Relaxed structures from a DFT study of these cases:
- MoO2Cl2 adsorbed on a full inhibitor layer of hexamethyldisilazane (bound by SiMe3(NHSiMe3) → Si2C6H18N* + ½ H2; 1.7 per nm²) on bare TiN(100)
- the reaction [C6H18NSi2]* + MoO2Cl2 → Cl* + [C6H18NSi2]MoO2Cl* at a full inhibitor layer of hexamethyldisilazane (bound by SiMe3(NHSiMe3) → Si2C6H18N* + ½ H2; 1.7 per nm²) on bare TiN(100)
- MoO2Cl2 adsorbed on a full inhibitor layer of hexamethyldisilazane (bound by SiMe3(NHSiMe3) → Si2C6H18N* + ½ H2; 1.7 per nm²), less one molecule per cell, on bare TiN(100)
- the reaction MoO2Cl2 → MoO2Cl* + Cl* at a full inhibitor layer of hexamethyldisilazane (bound by SiMe3(NHSiMe3) → Si2C6H18N* + ½ H2; 1.7 per nm²), less one molecule per cell, on bare TiN(100)

They can include metastable forms and reference structures, such as a clean host or a free molecule. Learned potentials proposed many of the starting structures, and made any amorphous part.

A slab (C18Cl2H54MoN83O2Si6Ti80), relaxed in r2SCAN+rVV10 with the first 80 atoms held:
246
Lattice="13.3585 0 0 0 13.3585 0 0 0 25" pbc="T T F"
N 0 0 6
N 6.679 0 6
Ti 4.676 0.668 6
Ti 11.355 0.668 6
N 2.672 1.336 6
N 9.351 1.336 6
Ti 0.668 2.004 6
Ti 7.347 2.004 6
N 5.343 2.672 6
N 12.023 2.672 6
Ti 3.34 3.34 6
Ti 10.019 3.34 6
N 1.336 4.008 6
N 8.015 4.008 6
Ti 6.011 4.676 6
Ti 12.691 4.676 6
N 4.008 5.343 6
N 10.687 5.343 6
Ti 2.004 6.011 6
Ti 8.683 6.011 6
N 0 6.679 6
N 6.679 6.679 6
Ti 4.676 7.347 6
Ti 11.355 7.347 6
N 2.672 8.015 6
N 9.351 8.015 6
Ti 0.668 8.683 6
Ti 7.347 8.683 6
N 5.343 9.351 6
N 12.023 9.351 6
Ti 3.34 10.019 6
Ti 10.019 10.019 6
N 1.336 10.687 6
N 8.015 10.687 6
Ti 6.011 11.355 6
Ti 12.691 11.355 6
N 4.008 12.023 6
N 10.687 12.023 6
Ti 2.004 12.691 6
Ti 8.683 12.691 6
Ti 0 0 8.112
Ti 6.679 0 8.112
N 4.676 0.668 8.112
N 11.355 0.668 8.112
Ti 2.672 1.336 8.112
Ti 9.351 1.336 8.112
N 0.668 2.004 8.112
N 7.347 2.004 8.112
Ti 5.343 2.672 8.112
Ti 12.023 2.672 8.112
N 3.34 3.34 8.112
N 10.019 3.34 8.112
Ti 1.336 4.008 8.112
Ti 8.015 4.008 8.112
N 6.011 4.676 8.112
N 12.691 4.676 8.112
Ti 4.008 5.343 8.112
Ti 10.687 5.343 8.112
N 2.004 6.011 8.112
N 8.683 6.011 8.112
Ti 0 6.679 8.112
Ti 6.679 6.679 8.112
N 4.676 7.347 8.112
N 11.355 7.347 8.112
Ti 2.672 8.015 8.112
Ti 9.351 8.015 8.112
N 0.668 8.683 8.112
N 7.347 8.683 8.112
Ti 5.343 9.351 8.112
Ti 12.023 9.351 8.112
N 3.34 10.019 8.112
N 10.019 10.019 8.112
Ti 1.336 10.687 8.112
Ti 8.015 10.687 8.112
N 6.011 11.355 8.112
N 12.691 11.355 8.112
Ti 4.008 12.023 8.112
Ti 10.687 12.023 8.112
N 2.004 12.691 8.112
N 8.683 12.691 8.112
N 0 0 10.245
N 6.668 0.003 10.248
Ti 4.627 0.667 10.218
Ti 11.313 0.669 10.233
N 2.67 1.334 10.245
Ti 0.71 1.979 10.235
Ti 7.389 1.999 10.231
N 5.346 2.666 10.236
N 12.028 2.665 10.237
Ti 3.313 3.318 10.224
Ti 9.994 3.303 10.237
N 1.333 4.012 10.238
N 8.008 4.005 10.23
Ti 6.007 4.679 10.236
Ti 12.696 4.675 10.225
N 4.005 5.34 10.244
N 10.688 5.332 10.236
Ti 8.685 5.99 10.218
N 0.008 6.683 10.237
N 6.669 6.678 10.232
Ti 11.371 7.347 10.214
Ti 4.642 7.369 10.219
N 9.348 8.016 10.235
Ti 0.716 8.682 10.232
Ti 7.319 8.682 10.21
N 5.345 9.353 10.236
N 12.035 9.354 10.23
Ti 10.02 10.037 10.214
N 8.006 10.699 10.241
Ti 5.974 11.358 10.209
Ti 12.707 11.364 10.227
N 10.691 12.023 10.229
Ti 2.034 12.695 10.237
Ti 8.697 12.727 10.242
N 9.351 1.333 10.261
Ti 2.015 6.031 10.256
N 2.677 8.02 10.284
N 1.342 10.692 10.273
N 4.003 12.021 10.25
Ti 3.344 10.012 10.356
Ti 0.027 0.028 12.248
Ti 6.696 0.013 12.247
Ti 5.325 2.681 12.208
Ti 11.978 2.669 12.215
Ti 10.696 5.365 12.219
Ti 6.694 6.674 12.23
Ti 9.358 8.01 12.212
Ti 11.993 9.349 12.208
Ti 8.012 10.666 12.216
N 4.651 0.689 12.333
N 11.347 0.676 12.344
N 7.354 1.997 12.34
N 3.342 3.335 12.327
Ti 1.311 3.981 12.251
Ti 8.02 3.99 12.263
N 6.018 4.667 12.34
N 12.669 4.677 12.339
Ti 4.002 5.33 12.264
Ti 0.006 6.693 12.258
N 4.682 7.322 12.336
N 0.679 8.679 12.33
N 7.384 8.679 12.312
N 10.01 9.999 12.339
N 6.04 11.391 12.283
N 12.683 11.352 12.312
Ti 10.686 12.025 12.26
N 1.99 12.727 12.326
N 0.679 2.002 12.357
N 10.021 3.326 12.382
N 1.988 5.988 12.365
N 8.689 6.02 12.359
N 11.349 7.347 12.359
Ti 5.337 9.354 12.439
N 3.335 10.035 12.364
Ti 1.282 10.655 12.406
N 8.676 12.693 12.38
Ti 3.988 12.066 12.567
Ti 9.352 1.304 12.724
Ti 2.719 1.373 12.733
Ti 2.735 8.014 12.655
H 13.234 3.606 14.33
H 8.497 4.656 14.326
H 3.145 5.363 14.262
O 5.483 9.514 14.318
H 10.152 11.168 14.262
H 11.594 12.277 14.322
H 6.155 1.6 14.417
H 4.907 4.898 14.39
H 6.534 7.356 14.362
H 13.134 8.159 14.405
O 3.938 11.868 14.361
H 7.111 3.491 14.469
H 0.145 6.38 14.505
Mo 3.694 9.927 14.468
H 0.438 13.142 14.452
H 12.431 0.976 14.624
H 1.563 4.149 14.577
H 5.796 13.2 14.61
N 9.369 1.221 14.744
N 2.791 1.5 14.711
Cl 1.186 10.679 14.837
C 4.016 5.254 14.921
C 10.741 11.867 14.867
C 0.721 3.589 15.013
C 7.982 3.924 14.966
H 11.11 4.016 14.983
N 2.976 7.914 14.977
C 13.34 0.569 15.075
C 5.776 0.825 15.087
C 0.014 7.326 15.06
H 7.55 11.795 15.271
C 6.168 7.23 15.384
Si 1.278 1.861 15.504
H 3.744 4.455 15.602
H 11.205 11.227 15.624
Si 9.156 2.659 15.711
Si 4.334 6.948 15.69
H 12.523 7.155 15.726
Si 9.645 13.134 15.709
Si 4.104 1.203 15.848
H 7.579 4.537 15.775
H 6.634 6.34 15.819
H 6.48 0.803 15.92
C 10.754 3.617 15.939
H 0.408 4.175 15.873
H 6.521 8.109 15.922
H 13.031 0.021 15.968
Si 1.571 7.633 16.076
C 8.144 12.094 16.14
H 11.558 3.011 16.361
H 5.322 3.353 16.423
H 10.593 4.468 16.609
H 8.524 11.173 16.597
H 2.107 5.168 16.698
Cl 4.239 10.024 16.838
H 2.876 12.582 16.759
C 4.614 2.687 16.92
H 7.454 12.536 16.86
C 1.599 6.036 17.108
C 3.68 13.24 17.09
H 0.546 5.765 17.238
H 1.497 9.906 17.233
H 4.546 12.593 17.234
C 10.546 0.116 17.337
H 11.185 1 17.326
H 3.807 3.295 17.33
C 1.223 1.896 17.382
C 8.431 2.357 17.429
C 1.188 8.885 17.424
H 7.861 1.432 17.527
H 11.191 12.618 17.549
H 0.215 2.256 17.62
C 4.41 6.843 17.575
H 0.103 8.872 17.583
H 7.749 3.176 17.668
H 1.328 0.909 17.83
H 5.14 2.247 17.775
H 1.923 2.575 17.867
H 4.287 5.813 17.919
H 5.402 7.188 17.874
H 3.418 0.312 18.058
H 1.999 6.215 18.103
H 3.701 7.477 18.099
H 9.859 0.214 18.177
H 9.206 2.345 18.195
H 1.66 8.57 18.356

A slab (C12ClH36N82Si4Ti80), relaxed in r2SCAN+rVV10 with the first 80 atoms held:
215
Lattice="13.3585 0 0 0 13.3585 0 0 0 25" pbc="T T F"
N 0 0 6
N 6.679 0 6
Ti 4.676 0.668 6
Ti 11.355 0.668 6
N 2.672 1.336 6
N 9.351 1.336 6
Ti 0.668 2.004 6
Ti 7.347 2.004 6
N 5.343 2.672 6
N 12.023 2.672 6
Ti 3.34 3.34 6
Ti 10.019 3.34 6
N 1.336 4.008 6
N 8.015 4.008 6
Ti 6.011 4.676 6
Ti 12.691 4.676 6
N 4.008 5.343 6
N 10.687 5.343 6
Ti 2.004 6.011 6
Ti 8.683 6.011 6
N 0 6.679 6
N 6.679 6.679 6
Ti 4.676 7.347 6
Ti 11.355 7.347 6
N 2.672 8.015 6
N 9.351 8.015 6
Ti 0.668 8.683 6
Ti 7.347 8.683 6
N 5.343 9.351 6
N 12.023 9.351 6
Ti 3.34 10.019 6
Ti 10.019 10.019 6
N 1.336 10.687 6
N 8.015 10.687 6
Ti 6.011 11.355 6
Ti 12.691 11.355 6
N 4.008 12.023 6
N 10.687 12.023 6
Ti 2.004 12.691 6
Ti 8.683 12.691 6
Ti 0 0 8.112
Ti 6.679 0 8.112
N 4.676 0.668 8.112
N 11.355 0.668 8.112
Ti 2.672 1.336 8.112
Ti 9.351 1.336 8.112
N 0.668 2.004 8.112
N 7.347 2.004 8.112
Ti 5.343 2.672 8.112
Ti 12.023 2.672 8.112
N 3.34 3.34 8.112
N 10.019 3.34 8.112
Ti 1.336 4.008 8.112
Ti 8.015 4.008 8.112
N 6.011 4.676 8.112
N 12.691 4.676 8.112
Ti 4.008 5.343 8.112
Ti 10.687 5.343 8.112
N 2.004 6.011 8.112
N 8.683 6.011 8.112
Ti 0 6.679 8.112
Ti 6.679 6.679 8.112
N 4.676 7.347 8.112
N 11.355 7.347 8.112
Ti 2.672 8.015 8.112
Ti 9.351 8.015 8.112
N 0.668 8.683 8.112
N 7.347 8.683 8.112
Ti 5.343 9.351 8.112
Ti 12.023 9.351 8.112
N 3.34 10.019 8.112
N 10.019 10.019 8.112
Ti 1.336 10.687 8.112
Ti 8.015 10.687 8.112
N 6.011 11.355 8.112
N 12.691 11.355 8.112
Ti 4.008 12.023 8.112
Ti 10.687 12.023 8.112
N 2.004 12.691 8.112
N 8.683 12.691 8.112
N 6.672 0.005 10.246
N 13.354 0.006 10.244
Ti 4.636 0.684 10.222
Ti 11.322 0.668 10.241
Ti 0.712 1.989 10.245
Ti 7.385 1.989 10.237
N 5.347 2.67 10.235
N 12.026 2.663 10.243
Ti 3.315 3.322 10.228
Ti 9.993 3.307 10.243
N 1.332 4.005 10.238
N 8.011 4.001 10.233
Ti 6.018 4.669 10.229
Ti 12.694 4.663 10.225
N 4.007 5.339 10.243
N 10.687 5.331 10.239
Ti 2 6.003 10.227
Ti 8.681 5.996 10.219
N 0.001 6.681 10.238
N 6.679 6.677 10.235
Ti 11.357 7.346 10.22
Ti 4.676 7.354 10.22
N 2.672 8.015 10.239
N 9.354 8.016 10.236
Ti 0.677 8.701 10.216
Ti 7.35 8.68 10.218
N 5.339 9.358 10.24
N 12.024 9.355 10.238
Ti 3.314 10.031 10.218
Ti 10.018 10.039 10.219
N 8.017 10.698 10.242
Ti 6.019 11.363 10.231
Ti 12.718 11.361 10.233
N 4.009 12.024 10.24
N 10.695 12.024 10.235
Ti 2.004 12.7 10.237
Ti 8.697 12.723 10.246
N 2.672 1.334 10.259
N 9.353 1.332 10.273
N 1.337 10.695 10.272
Ti 5.319 2.688 12.212
Ti 11.993 2.674 12.225
Ti 4.013 5.366 12.229
Ti 10.695 5.36 12.223
Ti 0.001 6.677 12.227
Ti 6.679 6.681 12.228
Ti 2.671 8.021 12.235
Ti 9.353 8.015 12.224
Ti 12.03 9.345 12.228
Ti 5.345 9.35 12.23
Ti 8 10.677 12.229
Ti 3.993 12.014 12.232
Ti 0.035 0.012 12.252
Ti 6.684 0.004 12.255
N 4.658 0.674 12.32
N 11.351 0.676 12.341
N 7.351 2 12.341
Ti 1.338 4.001 12.265
Ti 8.015 3.997 12.265
N 0.665 8.669 12.34
N 3.353 10.013 12.337
N 10.014 10.001 12.345
N 12.695 11.351 12.325
Ti 10.69 12.02 12.266
N 2.012 12.703 12.332
N 0.684 2.004 12.363
N 3.35 3.348 12.351
N 10.023 3.33 12.383
N 6.001 4.681 12.373
N 12.678 4.676 12.363
N 2.005 6.017 12.381
N 8.688 6.022 12.361
N 11.355 7.345 12.386
N 4.676 7.35 12.387
N 7.348 8.684 12.386
N 6.005 11.353 12.391
N 8.678 12.687 12.389
Ti 1.326 10.666 12.455
Ti 2.723 1.329 12.663
Ti 9.357 1.31 12.689
H 6.29 1.399 14.286
H 8.538 4.679 14.297
H 10.187 11.202 14.279
H 11.626 12.314 14.312
H 7.163 3.506 14.464
H 0.187 3.913 14.476
H 0.377 13.198 14.514
H 12.446 1.121 14.559
H 1.971 4.102 14.598
H 5.764 13.067 14.606
N 9.385 1.25 14.746
N 2.806 1.36 14.661
Cl 1.359 10.649 14.828
H 11.211 3.948 14.892
C 10.783 11.907 14.872
C 5.82 0.728 15.007
C 8.026 3.964 14.956
C 13.312 0.695 15.069
C 1.069 3.703 15.087
H 7.625 11.813 15.297
Si 1.357 1.874 15.483
H 4.865 3.66 15.496
H 11.26 11.272 15.625
Si 4.181 1.292 15.724
Si 9.214 2.703 15.691
H 7.605 4.594 15.745
Si 9.694 13.181 15.709
H 6.506 0.695 15.854
C 10.843 3.623 15.872
H 12.937 0.23 15.983
H 0.944 4.302 15.994
C 8.211 12.115 16.17
C 4.575 3.028 16.344
H 11.626 3.01 16.325
H 10.724 4.518 16.49
H 8.617 11.206 16.627
H 3.737 3.522 16.838
H 7.528 12.559 16.894
H 3.191 12.669 16.858
H 5.416 3.015 17.043
C 3.938 0.061 17.13
H 4.876 12.891 17.318
C 10.577 0.159 17.35
H 11.197 1.056 17.365
C 1.353 1.822 17.366
C 8.506 2.439 17.426
H 7.863 1.561 17.514
H 11.237 12.67 17.555
H 0.389 2.257 17.653
H 7.897 3.309 17.685
H 1.374 0.804 17.756
H 2.127 2.403 17.866
H 3.628 0.521 18.068
H 9.877 0.227 18.182
H 9.282 2.352 18.185

A molecule (C6ClH18MoNO2Si2), relaxed in r2SCAN+rVV10:
31
C6ClH18MoNO2Si2
Si 1.234 -0.982 0.144
C 0.808 -2.165 -1.232
H 1.332 -3.114 -1.099
H -0.261 -2.381 -1.278
H 1.108 -1.751 -2.197
C 3.07 -0.648 0.153
H 3.354 0.119 0.878
H 3.462 -0.358 -0.82
H 3.568 -1.573 0.458
C 0.806 -1.686 1.821
H -0.136 -2.23 1.841
H 0.766 -0.904 2.583
H 1.597 -2.382 2.111
C -2.206 -0.77 0.824
Si -1.438 0.69 -0.052
C -1.863 2.225 0.914
C -2.094 0.749 -1.794
N 0.343 0.537 -0.129
H -1.945 -0.809 1.882
H -1.967 -1.733 0.372
H -3.291 -0.642 0.759
H -1.398 2.209 1.903
H -1.55 3.136 0.403
H -2.945 2.28 1.06
H -1.7 1.604 -2.344
H -3.184 0.829 -1.784
H -1.832 -0.159 -2.341
Mo 1.328 2.071 -0.732
O 0.221 3.128 -1.45
O 2.477 1.617 -1.888
Cl 2.337 3.094 1.039

A slab (C12Cl2H36MoN82O2Si4Ti80), relaxed in r2SCAN+rVV10 with the first 80 atoms held:
219
Lattice="13.3585 0 0 0 13.3585 0 0 0 25" pbc="T T F"
N 0 0 6
N 6.679 0 6
Ti 4.676 0.668 6
Ti 11.355 0.668 6
N 2.672 1.336 6
N 9.351 1.336 6
Ti 0.668 2.004 6
Ti 7.347 2.004 6
N 5.343 2.672 6
N 12.023 2.672 6
Ti 3.34 3.34 6
Ti 10.019 3.34 6
N 1.336 4.008 6
N 8.015 4.008 6
Ti 6.011 4.676 6
Ti 12.691 4.676 6
N 4.008 5.343 6
N 10.687 5.343 6
Ti 2.004 6.011 6
Ti 8.683 6.011 6
N 0 6.679 6
N 6.679 6.679 6
Ti 4.676 7.347 6
Ti 11.355 7.347 6
N 2.672 8.015 6
N 9.351 8.015 6
Ti 0.668 8.683 6
Ti 7.347 8.683 6
N 5.343 9.351 6
N 12.023 9.351 6
Ti 3.34 10.019 6
Ti 10.019 10.019 6
N 1.336 10.687 6
N 8.015 10.687 6
Ti 6.011 11.355 6
Ti 12.691 11.355 6
N 4.008 12.023 6
N 10.687 12.023 6
Ti 2.004 12.691 6
Ti 8.683 12.691 6
Ti 0 0 8.112
Ti 6.679 0 8.112
N 4.676 0.668 8.112
N 11.355 0.668 8.112
Ti 2.672 1.336 8.112
Ti 9.351 1.336 8.112
N 0.668 2.004 8.112
N 7.347 2.004 8.112
Ti 5.343 2.672 8.112
Ti 12.023 2.672 8.112
N 3.34 3.34 8.112
N 10.019 3.34 8.112
Ti 1.336 4.008 8.112
Ti 8.015 4.008 8.112
N 6.011 4.676 8.112
N 12.691 4.676 8.112
Ti 4.008 5.343 8.112
Ti 10.687 5.343 8.112
N 2.004 6.011 8.112
N 8.683 6.011 8.112
Ti 0 6.679 8.112
Ti 6.679 6.679 8.112
N 4.676 7.347 8.112
N 11.355 7.347 8.112
Ti 2.672 8.015 8.112
Ti 9.351 8.015 8.112
N 0.668 8.683 8.112
N 7.347 8.683 8.112
Ti 5.343 9.351 8.112
Ti 12.023 9.351 8.112
N 3.34 10.019 8.112
N 10.019 10.019 8.112
Ti 1.336 10.687 8.112
Ti 8.015 10.687 8.112
N 6.011 11.355 8.112
N 12.691 11.355 8.112
Ti 4.008 12.023 8.112
Ti 10.687 12.023 8.112
N 2.004 12.691 8.112
N 8.683 12.691 8.112
N 6.673 0.004 10.244
N 13.356 0.003 10.242
Ti 4.634 0.677 10.234
Ti 11.317 0.672 10.233
Ti 0.706 1.99 10.234
Ti 7.382 2.003 10.232
N 5.347 2.673 10.246
N 12.029 2.664 10.238
Ti 3.315 3.317 10.241
Ti 9.999 3.302 10.236
N 1.334 4.01 10.237
N 8.005 4.006 10.234
Ti 5.994 4.701 10.222
Ti 12.698 4.667 10.217
N 10.679 5.332 10.24
Ti 2.034 6.011 10.242
Ti 8.662 5.998 10.216
N 0.006 6.673 10.233
Ti 11.356 7.346 10.219
N 9.345 8.017 10.237
Ti 0.678 8.675 10.21
Ti 7.314 8.663 10.196
N 5.345 9.357 10.25
N 12.025 9.353 10.23
Ti 3.359 10.001 10.221
Ti 10.02 10.037 10.221
N 1.341 10.694 10.242
N 8.015 10.694 10.241
Ti 6.001 11.347 10.218
Ti 12.68 11.367 10.224
N 4.009 12.02 10.234
N 10.69 12.026 10.229
Ti 2.032 12.718 10.228
Ti 8.716 12.735 10.234
N 2.67 1.336 10.261
N 9.35 1.338 10.266
N 4.006 5.336 10.277
N 6.681 6.675 10.252
Ti 4.684 7.355 10.339
N 2.673 8.014 10.268
Ti 0.028 0 12.228
Ti 6.709 0.017 12.222
Ti 5.312 2.649 12.224
Ti 11.991 2.657 12.221
Ti 10.699 5.354 12.222
Ti 13.344 6.678 12.221
Ti 9.366 8.011 12.216
Ti 12.017 9.347 12.217
Ti 1.312 10.684 12.218
Ti 8.018 10.681 12.214
N 3.332 3.315 12.334
Ti 1.317 4.002 12.268
Ti 8.013 3.989 12.269
N 6.015 4.658 12.301
N 12.667 4.677 12.333
N 1.983 6.003 12.346
N 8.721 6.009 12.324
N 4.64 7.347 12.332
N 0.644 8.691 12.34
N 7.388 8.71 12.28
N 3.323 10.033 12.309
N 6.036 11.378 12.316
Ti 4.005 12.039 12.267
Ti 10.703 12.029 12.267
N 4.673 0.676 12.375
N 11.361 0.676 12.358
N 0.662 1.994 12.368
N 7.342 1.992 12.354
N 10.017 3.327 12.372
Ti 4.022 5.312 12.414
N 11.352 7.344 12.387
Ti 2.605 8.036 12.396
N 10.015 10.009 12.357
N 12.702 11.351 12.365
N 1.995 12.688 12.355
N 8.687 12.702 12.367
Ti 6.703 6.683 12.491
Ti 5.356 9.376 12.501
Ti 2.654 1.334 12.702
Ti 9.349 1.331 12.693
H 0.146 3.882 14.281
H 8.263 4.752 14.293
Mo 5.043 7.468 14.331
H 10.357 11.219 14.317
H 5.002 12.112 14.258
H 7.079 3.375 14.41
H 1.88 4.419 14.447
O 6.757 6.79 14.426
O 5.42 9.294 14.408
H 11.524 12.611 14.403
H 3.3 11.508 14.459
H 7.348 12.068 14.588
N 2.607 1.325 14.68
N 9.33 1.313 14.737
H 11.255 3.917 14.651
C 1.024 3.925 14.926
C 7.873 3.93 14.914
Cl 4.204 5.162 14.899
Cl 2.606 8.09 14.876
C 10.754 12.04 14.931
C 4.134 12.05 14.923
H 12.615 1.376 15.125
H 5.843 1.282 15.395
Si 9.206 2.815 15.62
C 10.791 3.827 15.638
C 7.796 12.181 15.58
Si 9.399 13.162 15.609
Si 3.589 0.299 15.7
Si 1.522 2.279 15.665
H 7.36 4.489 15.701
H 0.752 4.622 15.724
H 4.48 11.358 15.696
H 11.284 11.529 15.739
C 13.315 1.273 15.963
H 10.562 4.841 15.984
H 7.971 11.17 15.963
H 0.184 0.212 16.077
C 5.119 1.257 16.218
H 7.04 12.637 16.223
H 11.542 3.414 16.314
H 4.881 2.291 16.472
H 2.049 12.104 16.839
H 12.783 1.594 16.862
H 5.62 0.803 17.078
H 2.939 3.72 17.067
C 2.655 12.948 17.183
C 2.281 2.875 17.285
C 8.702 2.714 17.428
C 9.848 13.226 17.435
H 10.75 0.448 17.641
H 7.795 2.126 17.589
H 8.473 3.743 17.721
H 10.06 12.19 17.718
H 2.008 0.251 17.753
H 2.839 2.162 17.886
H 1.464 3.261 17.904
H 3.398 12.535 17.873
H 9.051 0.222 18.084
H 9.477 2.35 18.099

A slab (C12Cl2H36MoN82O2Si4Ti80), relaxed in r2SCAN+rVV10 with the first 80 atoms held:
219
Lattice="13.3585 0 0 0 13.3585 0 0 0 25" pbc="T T F"
N 0 0 6
N 6.679 0 6
Ti 4.676 0.668 6
Ti 11.355 0.668 6
N 2.672 1.336 6
N 9.351 1.336 6
Ti 0.668 2.004 6
Ti 7.347 2.004 6
N 5.343 2.672 6
N 12.023 2.672 6
Ti 3.34 3.34 6
Ti 10.019 3.34 6
N 1.336 4.008 6
N 8.015 4.008 6
Ti 6.011 4.676 6
Ti 12.691 4.676 6
N 4.008 5.343 6
N 10.687 5.343 6
Ti 2.004 6.011 6
Ti 8.683 6.011 6
N 0 6.679 6
N 6.679 6.679 6
Ti 4.676 7.347 6
Ti 11.355 7.347 6
N 2.672 8.015 6
N 9.351 8.015 6
Ti 0.668 8.683 6
Ti 7.347 8.683 6
N 5.343 9.351 6
N 12.023 9.351 6
Ti 3.34 10.019 6
Ti 10.019 10.019 6
N 1.336 10.687 6
N 8.015 10.687 6
Ti 6.011 11.355 6
Ti 12.691 11.355 6
N 4.008 12.023 6
N 10.687 12.023 6
Ti 2.004 12.691 6
Ti 8.683 12.691 6
Ti 0 0 8.112
Ti 6.679 0 8.112
N 4.676 0.668 8.112
N 11.355 0.668 8.112
Ti 2.672 1.336 8.112
Ti 9.351 1.336 8.112
N 0.668 2.004 8.112
N 7.347 2.004 8.112
Ti 5.343 2.672 8.112
Ti 12.023 2.672 8.112
N 3.34 3.34 8.112
N 10.019 3.34 8.112
Ti 1.336 4.008 8.112
Ti 8.015 4.008 8.112
N 6.011 4.676 8.112
N 12.691 4.676 8.112
Ti 4.008 5.343 8.112
Ti 10.687 5.343 8.112
N 2.004 6.011 8.112
N 8.683 6.011 8.112
Ti 0 6.679 8.112
Ti 6.679 6.679 8.112
N 4.676 7.347 8.112
N 11.355 7.347 8.112
Ti 2.672 8.015 8.112
Ti 9.351 8.015 8.112
N 0.668 8.683 8.112
N 7.347 8.683 8.112
Ti 5.343 9.351 8.112
Ti 12.023 9.351 8.112
N 3.34 10.019 8.112
N 10.019 10.019 8.112
Ti 1.336 10.687 8.112
Ti 8.015 10.687 8.112
N 6.011 11.355 8.112
N 12.691 11.355 8.112
Ti 4.008 12.023 8.112
Ti 10.687 12.023 8.112
N 2.004 12.691 8.112
N 8.683 12.691 8.112
N 6.674 0.002 10.241
N 13.355 0.003 10.242
Ti 4.636 0.68 10.236
Ti 11.319 0.67 10.235
Ti 0.703 1.985 10.239
Ti 7.38 2.006 10.232
N 5.349 2.674 10.244
N 12.029 2.665 10.238
Ti 3.323 3.322 10.242
Ti 10 3.302 10.236
N 1.336 4.008 10.239
N 8.007 4.007 10.235
Ti 5.997 4.696 10.232
Ti 12.7 4.668 10.218
N 10.681 5.332 10.238
Ti 2.034 6.012 10.242
Ti 8.66 6 10.212
N 0.008 6.674 10.236
Ti 11.359 7.346 10.217
N 9.345 8.016 10.234
Ti 0.679 8.676 10.21
Ti 7.312 8.662 10.195
N 12.026 9.354 10.233
Ti 3.36 10 10.221
Ti 10.019 10.035 10.215
N 1.34 10.694 10.245
N 8.013 10.693 10.239
Ti 5.998 11.345 10.217
Ti 12.679 11.372 10.232
N 4.007 12.021 10.238
N 10.688 12.025 10.228
Ti 2.025 12.713 10.236
Ti 8.714 12.734 10.232
N 2.67 1.336 10.268
N 9.35 1.338 10.263
N 4.007 5.337 10.278
N 6.679 6.673 10.252
Ti 4.684 7.355 10.339
N 2.674 8.014 10.268
N 5.344 9.356 10.251
Ti 0.019 0.002 12.247
Ti 6.706 0.012 12.218
Ti 5.327 2.641 12.238
Ti 11.994 2.663 12.22
Ti 10.706 5.357 12.215
Ti 13.349 6.68 12.223
Ti 9.365 8.01 12.211
Ti 12.015 9.347 12.217
Ti 1.314 10.682 12.222
Ti 8.01 10.68 12.208
N 11.348 0.676 12.344
N 7.354 1.993 12.339
N 3.337 3.322 12.332
Ti 1.313 4.001 12.268
Ti 8.022 3.997 12.269
N 6.017 4.658 12.316
N 12.671 4.677 12.346
N 8.719 6.017 12.314
N 4.647 7.336 12.334
N 0.644 8.69 12.335
N 7.386 8.707 12.282
N 3.323 10.036 12.313
N 10.012 10.005 12.342
N 6.037 11.38 12.319
Ti 4.006 12.035 12.27
Ti 10.694 12.024 12.264
N 4.674 0.668 12.363
N 0.663 1.999 12.368
N 10.024 3.331 12.375
Ti 4.01 5.304 12.417
N 1.981 6.002 12.352
N 11.353 7.345 12.387
Ti 2.621 8.037 12.408
N 12.696 11.348 12.371
N 1.992 12.685 12.355
N 8.68 12.696 12.37
Ti 6.702 6.685 12.504
Ti 5.35 9.373 12.501
Ti 2.662 1.337 12.63
Ti 9.346 1.33 12.693
H 8.639 4.766 14.256
Mo 5.005 7.519 14.334
H 10.074 11.199 14.277
H 5.082 11.97 14.346
H 7.204 3.653 14.379
H 0.044 3.928 14.429
H 1.845 4.136 14.441
O 6.718 6.798 14.421
O 5.427 9.326 14.419
H 11.427 12.412 14.37
H 3.281 11.879 14.485
H 5.188 2.637 14.559
H 0.189 13.296 14.587
H 12.291 1.21 14.75
N 2.661 1.343 14.66
H 6.407 1.324 14.727
N 9.319 1.304 14.724
C 8.08 4.067 14.89
Cl 4.129 5.215 14.904
Cl 2.591 8.15 14.88
C 10.599 11.931 14.902
H 7.34 12.055 14.889
C 0.966 3.754 14.984
H 11.263 3.902 14.989
C 4.213 12.215 14.965
C 13.192 0.785 15.198
C 5.517 1.779 15.167
Si 4.024 0.662 15.48
Si 1.284 1.967 15.496
H 7.643 4.732 15.639
Si 9.165 2.761 15.677
H 11.087 11.329 15.673
Si 9.434 13.194 15.663
H 4.325 11.546 15.822
C 10.827 3.591 15.946
H 0.917 4.413 15.855
C 7.78 12.328 15.855
H 12.88 0.322 16.14
H 5.836 2.242 16.105
H 11.552 2.941 16.441
H 7.898 11.399 16.422
H 7.048 12.943 16.384
H 10.712 4.49 16.559
C 10.153 0.045 17.399
C 3.986 0.523 17.354
H 7.689 1.676 17.441
C 1.345 2.119 17.368
C 8.371 2.525 17.379
H 10.913 0.826 17.469
H 4.945 0.06 17.616
H 0.381 2.563 17.643
H 7.786 3.422 17.599
H 2.12 2.804 17.716
H 10.635 12.46 17.669
H 3.205 13.219 17.729
H 1.437 1.179 17.909
H 3.928 1.472 17.884
H 9.398 0.248 18.156
H 9.109 2.416 18.173
